Relaxed structures from a DFT study of SiH2(CH3)2 adsorbed on Ni(111)

They can include metastable forms and reference structures, such as a clean host or a free molecule. Learned potentials proposed many of the starting structures, and made any amorphous part.

A slab (C2H8Ni64Si, net moment 37.8 μB), relaxed in rev-vdW-DF2 with the first 32 atoms held:
75
Lattice="9.8909 0 0 -4.9455 8.5658 0 0 0 25" pbc="T T F"
Ni 0 0 6
Ni 2.473 0 6
Ni 4.946 0 6
Ni 7.418 0 6
Ni -1.236 2.141 6
Ni 1.236 2.141 6
Ni 3.709 2.141 6
Ni 6.182 2.141 6
Ni -2.473 4.283 6
Ni 0 4.283 6
Ni 2.473 4.283 6
Ni 4.946 4.283 6
Ni -3.709 6.424 6
Ni -1.236 6.424 6
Ni 1.236 6.424 6
Ni 3.709 6.424 6
Ni 0 1.428 8.019
Ni 2.473 1.428 8.019
Ni 4.946 1.428 8.019
Ni 7.418 1.428 8.019
Ni -1.236 3.569 8.019
Ni 1.236 3.569 8.019
Ni 3.709 3.569 8.019
Ni 6.182 3.569 8.019
Ni -2.473 5.71 8.019
Ni 0 5.71 8.019
Ni 2.473 5.71 8.019
Ni 4.946 5.71 8.019
Ni -3.709 7.852 8.019
Ni -1.236 7.852 8.019
Ni 1.236 7.852 8.019
Ni 3.709 7.852 8.019
Ni 1.231 0.703 10.045
Ni 3.709 0.712 10.029
Ni 6.192 0.71 10.025
Ni 8.67 0.703 10.043
Ni 0.007 2.843 10.031
Ni 7.429 2.848 10.029
Ni 2.483 2.853 10.02
Ni 4.95 2.852 10.032
Ni -1.231 4.989 10.025
Ni 1.245 4.989 10.028
Ni 3.717 5 10.035
Ni 6.187 4.998 10.031
Ni -2.473 7.138 10.032
Ni 0.006 7.135 10.025
Ni 2.484 7.136 10.036
Ni 4.952 7.146 10.046
Ni -1.235 2.148 12.044
Ni 3.722 2.146 12.039
Ni 6.175 2.143 12.023
Ni 1.28 2.165 12.043
Ni -2.461 4.278 12.021
Ni 0.006 4.281 12.021
Ni 2.48 4.282 12.028
Ni 4.956 4.264 12.028
Ni -1.224 6.413 12.015
Ni 1.241 6.414 12.024
Ni -2.447 8.562 12.041
Ni 0.009 8.556 12.013
Ni 2.448 8.556 12.046
Ni -3.694 6.404 12.053
Ni 3.709 6.401 12.059
Ni -4.927 8.564 12.264
H 8.566 0.715 12.99
H 4.955 7.068 13.024
Si 1.229 1.002 13.95
H -1.761 7.985 14.469
H -0.569 2.567 14.792
C 2.475 0.052 15.021
C 0.21 1.938 15.242
H 3.05 0.782 15.616
H -3.041 7.976 15.714
H 0.885 2.574 15.838
H -0.263 1.21 15.923

A slab (C2H8Ni64Si, net moment 37.8 μB), relaxed in rev-vdW-DF2 with the first 32 atoms held:
75
Lattice="9.8909 0 0 -4.9455 8.5658 0 0 0 25" pbc="T T F"
Ni 0 0 6
Ni 2.473 0 6
Ni 4.946 0 6
Ni 7.418 0 6
Ni -1.236 2.141 6
Ni 1.236 2.141 6
Ni 3.709 2.141 6
Ni 6.182 2.141 6
Ni -2.473 4.283 6
Ni 0 4.283 6
Ni 2.473 4.283 6
Ni 4.946 4.283 6
Ni -3.709 6.424 6
Ni -1.236 6.424 6
Ni 1.236 6.424 6
Ni 3.709 6.424 6
Ni 0 1.428 8.019
Ni 2.473 1.428 8.019
Ni 4.946 1.428 8.019
Ni 7.418 1.428 8.019
Ni -1.236 3.569 8.019
Ni 1.236 3.569 8.019
Ni 3.709 3.569 8.019
Ni 6.182 3.569 8.019
Ni -2.473 5.71 8.019
Ni 0 5.71 8.019
Ni 2.473 5.71 8.019
Ni 4.946 5.71 8.019
Ni -3.709 7.852 8.019
Ni -1.236 7.852 8.019
Ni 1.236 7.852 8.019
Ni 3.709 7.852 8.019
Ni 1.243 0.711 10.025
Ni 3.72 0.712 10.036
Ni 6.188 0.721 10.046
Ni 8.654 0.713 10.033
Ni 4.961 2.845 10.042
Ni 7.412 2.845 10.045
Ni -0.001 2.854 10.028
Ni 2.483 2.851 10.025
Ni -1.226 4.994 10.02
Ni 1.241 4.994 10.032
Ni 3.719 4.989 10.029
Ni 6.189 4.985 10.031
Ni -2.464 7.131 10.028
Ni 0.008 7.142 10.035
Ni 2.478 7.14 10.031
Ni 4.951 7.13 10.025
Ni -1.211 2.137 12.041
Ni 1.245 2.131 12.013
Ni 3.684 2.132 12.046
Ni -2.429 4.307 12.044
Ni 0.014 4.288 12.039
Ni 2.466 4.284 12.022
Ni 4.946 4.289 12.044
Ni -3.703 6.423 12.021
Ni -1.229 6.423 12.028
Ni 1.247 6.405 12.028
Ni 3.721 6.42 12.021
Ni -4.933 8.554 12.015
Ni -2.468 8.555 12.024
Ni 0 8.542 12.059
Ni 2.488 8.545 12.053
Ni 6.199 2.139 12.262
H 6.192 0.644 13.024
H 4.856 2.856 12.99
Si 7.408 3.142 13.949
H -0.524 1.565 14.47
H 5.605 4.7 14.798
C -1.239 2.192 15.02
C 6.391 4.076 15.243
H -0.673 2.922 15.624
H 8.079 1.544 15.706
H 7.067 4.718 15.833
H 5.927 3.348 15.93

A slab (C2H8Ni64Si, net moment 39.7 μB), relaxed in rev-vdW-DF2 with the first 32 atoms held:
75
Lattice="9.8909 0 0 -4.9455 8.5658 0 0 0 25" pbc="T T F"
Ni 0 0 6
Ni 2.473 0 6
Ni 4.946 0 6
Ni 7.418 0 6
Ni -1.236 2.141 6
Ni 1.236 2.141 6
Ni 3.709 2.141 6
Ni 6.182 2.141 6
Ni -2.473 4.283 6
Ni 0 4.283 6
Ni 2.473 4.283 6
Ni 4.946 4.283 6
Ni -3.709 6.424 6
Ni -1.236 6.424 6
Ni 1.236 6.424 6
Ni 3.709 6.424 6
Ni 0 1.428 8.019
Ni 2.473 1.428 8.019
Ni 4.946 1.428 8.019
Ni 7.418 1.428 8.019
Ni -1.236 3.569 8.019
Ni 1.236 3.569 8.019
Ni 3.709 3.569 8.019
Ni 6.182 3.569 8.019
Ni -2.473 5.71 8.019
Ni 0 5.71 8.019
Ni 2.473 5.71 8.019
Ni 4.946 5.71 8.019
Ni -3.709 7.852 8.019
Ni -1.236 7.852 8.019
Ni 1.236 7.852 8.019
Ni 3.709 7.852 8.019
Ni 1.239 0.711 10.034
Ni 3.713 0.712 10.031
Ni 6.185 0.713 10.032
Ni 8.658 0.712 10.033
Ni 0.003 2.854 10.031
Ni 2.477 2.854 10.031
Ni 4.949 2.854 10.032
Ni 7.421 2.854 10.032
Ni -1.233 4.995 10.033
Ni 1.24 4.995 10.033
Ni 3.713 4.995 10.032
Ni 6.185 4.995 10.032
Ni -2.469 7.136 10.033
Ni 0.003 7.136 10.033
Ni 2.476 7.136 10.033
Ni 4.949 7.137 10.034
Ni -1.234 2.143 12.027
Ni 1.239 2.144 12.024
Ni 3.712 2.142 12.028
Ni 6.185 2.14 12.031
Ni -2.47 4.282 12.031
Ni 0.003 4.282 12.031
Ni 2.476 4.282 12.031
Ni 4.949 4.282 12.031
Ni -3.705 6.421 12.029
Ni -1.232 6.422 12.031
Ni 1.239 6.422 12.032
Ni 3.711 6.421 12.029
Ni -4.944 8.564 12.037
Ni -2.467 8.563 12.029
Ni 0.005 8.564 12.028
Ni 2.473 8.564 12.028
H 4.853 8.264 14.483
H 3.027 0.013 14.58
H -0.287 1.381 15.047
H 2.83 1.696 15.132
C -0.168 0.339 15.384
C 2.907 0.652 15.475
H 8.808 0.045 15.92
H 3.825 0.555 16.074
Si 1.377 0.138 16.437
H -3.437 7.274 16.858
H 1.252 0.973 17.672

A slab (C2H8Ni64Si, net moment 39.7 μB), relaxed in rev-vdW-DF2 with the first 32 atoms held:
75
Lattice="9.8909 0 0 -4.9455 8.5658 0 0 0 25" pbc="T T F"
Ni 0 0 6
Ni 2.473 0 6
Ni 4.946 0 6
Ni 7.418 0 6
Ni -1.236 2.141 6
Ni 1.236 2.141 6
Ni 3.709 2.141 6
Ni 6.182 2.141 6
Ni -2.473 4.283 6
Ni 0 4.283 6
Ni 2.473 4.283 6
Ni 4.946 4.283 6
Ni -3.709 6.424 6
Ni -1.236 6.424 6
Ni 1.236 6.424 6
Ni 3.709 6.424 6
Ni 0 1.428 8.019
Ni 2.473 1.428 8.019
Ni 4.946 1.428 8.019
Ni 7.418 1.428 8.019
Ni -1.236 3.569 8.019
Ni 1.236 3.569 8.019
Ni 3.709 3.569 8.019
Ni 6.182 3.569 8.019
Ni -2.473 5.71 8.019
Ni 0 5.71 8.019
Ni 2.473 5.71 8.019
Ni 4.946 5.71 8.019
Ni -3.709 7.852 8.019
Ni -1.236 7.852 8.019
Ni 1.236 7.852 8.019
Ni 3.709 7.852 8.019
Ni 1.24 0.712 10.033
Ni 3.711 0.712 10.031
Ni 6.186 0.712 10.03
Ni 8.659 0.712 10.031
Ni 0.004 2.853 10.032
Ni 2.476 2.853 10.032
Ni 4.949 2.853 10.034
Ni 7.422 2.853 10.033
Ni -1.233 4.994 10.033
Ni 1.24 4.995 10.034
Ni 3.713 4.994 10.033
Ni 6.185 4.995 10.034
Ni -2.469 7.136 10.033
Ni 0.005 7.135 10.033
Ni 2.476 7.135 10.033
Ni 4.949 7.136 10.033
Ni 4.946 0 12.021
Ni 7.424 0 12.022
Ni -1.232 2.139 12.03
Ni 1.24 2.14 12.031
Ni 3.711 2.139 12.03
Ni 6.185 2.14 12.032
Ni -2.47 4.281 12.031
Ni 0.002 4.279 12.029
Ni 2.478 4.279 12.03
Ni 4.949 4.281 12.032
Ni -3.706 6.423 12.032
Ni -1.236 6.422 12.029
Ni 1.239 6.423 12.038
Ni 3.715 6.422 12.028
Ni -4.942 8.564 12.031
Ni -2.47 8.564 12.032
H 0.972 6.61 14.369
H 5.982 1.215 14.51
C 1.332 6.593 15.418
H 2.433 6.566 15.393
C 6.318 1.125 15.56
H 7.419 1.129 15.557
H 0.973 5.658 15.872
H 5.973 2.02 16.098
H -0.803 8.132 16.26
Si 0.693 8.114 16.323
H 1.091 8.04 17.764

A slab (C2H8Ni64Si, net moment 39.7 μB), relaxed in rev-vdW-DF2 with the first 32 atoms held:
75
Lattice="9.8909 0 0 -4.9455 8.5658 0 0 0 25" pbc="T T F"
Ni 0 0 6
Ni 2.473 0 6
Ni 4.946 0 6
Ni 7.418 0 6
Ni -1.236 2.141 6
Ni 1.236 2.141 6
Ni 3.709 2.141 6
Ni 6.182 2.141 6
Ni -2.473 4.283 6
Ni 0 4.283 6
Ni 2.473 4.283 6
Ni 4.946 4.283 6
Ni -3.709 6.424 6
Ni -1.236 6.424 6
Ni 1.236 6.424 6
Ni 3.709 6.424 6
Ni 0 1.428 8.019
Ni 2.473 1.428 8.019
Ni 4.946 1.428 8.019
Ni 7.418 1.428 8.019
Ni -1.236 3.569 8.019
Ni 1.236 3.569 8.019
Ni 3.709 3.569 8.019
Ni 6.182 3.569 8.019
Ni -2.473 5.71 8.019
Ni 0 5.71 8.019
Ni 2.473 5.71 8.019
Ni 4.946 5.71 8.019
Ni -3.709 7.852 8.019
Ni -1.236 7.852 8.019
Ni 1.236 7.852 8.019
Ni 3.709 7.852 8.019
Ni 1.239 0.712 10.034
Ni 3.712 0.712 10.033
Ni 6.185 0.713 10.031
Ni 8.659 0.712 10.031
Ni 0.005 2.854 10.03
Ni 2.477 2.854 10.032
Ni 4.949 2.853 10.034
Ni 7.421 2.854 10.031
Ni -1.232 4.995 10.033
Ni 1.241 4.995 10.033
Ni 3.713 4.994 10.032
Ni 6.185 4.995 10.032
Ni -2.469 7.136 10.033
Ni 0.004 7.136 10.033
Ni 2.476 7.135 10.031
Ni 4.949 7.137 10.035
Ni -1.232 2.143 12.02
Ni 1.241 2.143 12.028
Ni 3.712 2.14 12.031
Ni 6.186 2.139 12.033
Ni -2.469 4.283 12.028
Ni 0.003 4.282 12.031
Ni 2.476 4.281 12.031
Ni 4.949 4.282 12.031
Ni -3.705 6.422 12.03
Ni -1.233 6.423 12.032
Ni 1.239 6.423 12.032
Ni 3.711 6.421 12.029
Ni -4.943 8.564 12.038
Ni -2.468 8.564 12.03
Ni 0.002 8.564 12.03
Ni 2.474 8.562 12.022
H 4.495 8.482 14.448
H 6.688 1.514 14.548
H 0.368 1.326 15.173
H 7.555 2.895 15.267
C -0.178 0.399 15.407
C 7.03 1.956 15.503
H -4.438 8.285 15.934
H 6.136 2.201 16.095
Si 8.158 0.751 16.405
H 2.479 8.035 16.649
H 8.539 1.323 17.734
